Relaxed structures from a DFT study of gaseous HfCl2(NMe2); name: dichloro(dimethylamido)hafnium

They can include metastable forms and fragments. An ion may have rearranged or come apart. Learned potentials proposed many of the starting structures.

The neutral form of HfCl2(NMe2) (2 C, 2 Cl, 6 H, 1 Hf and 1 N atoms, doublet), relaxed in ωB97X-D3(BJ):
12
pbc="F F F"
Hf -1.899 0.305 0.401
Cl -3.166 -1.605 0.944
Cl -2.635 2.538 0.28
C 0.643 -1.322 -0.017
N 0.027 -0.004 -0.006
C 0.963 1.063 -0.322
H -0.092 -2.095 0.223
H 1.063 -1.551 -1.005
H 1.453 -1.385 0.721
H 1.395 0.926 -1.321
H 0.462 2.035 -0.303
H 1.785 1.093 0.405

The cation of HfCl2(NMe2) (2 C, 2 Cl, 6 H, 1 Hf and 1 N atoms, charge +1, singlet), relaxed in ωB97X-D3(BJ):
12
pbc="F F F"
Hf -1.76 0.34 0.811
Cl -3.072 -1.518 0.561
Cl -2.587 2.316 0.008
C 0.623 -1.322 0.039
N 0.045 0.023 0.184
C 0.934 1.086 -0.306
H -0.065 -2.086 0.407
H 0.834 -1.525 -1.014
H 1.554 -1.386 0.608
H 1.151 0.932 -1.366
H 0.471 2.068 -0.187
H 1.872 1.071 0.256

The anion of HfCl2(NMe2) (2 C, 2 Cl, 6 H, 1 Hf and 1 N atoms, charge -1, singlet), relaxed in ωB97X-D3(BJ):
12
pbc="F F F"
Hf 1.818 -0.897 0.099
Cl 3.121 -0.271 -1.827
Cl 1.97 -2.231 2.099
C -0.221 1.291 -0.605
N -0.005 0.001 0.002
C -1.213 -0.586 0.529
H -0.637 2.019 0.111
H 0.724 1.699 -0.977
H -0.919 1.227 -1.457
H -1.001 -1.566 0.966
H -1.662 0.045 1.315
H -1.975 -0.731 -0.255
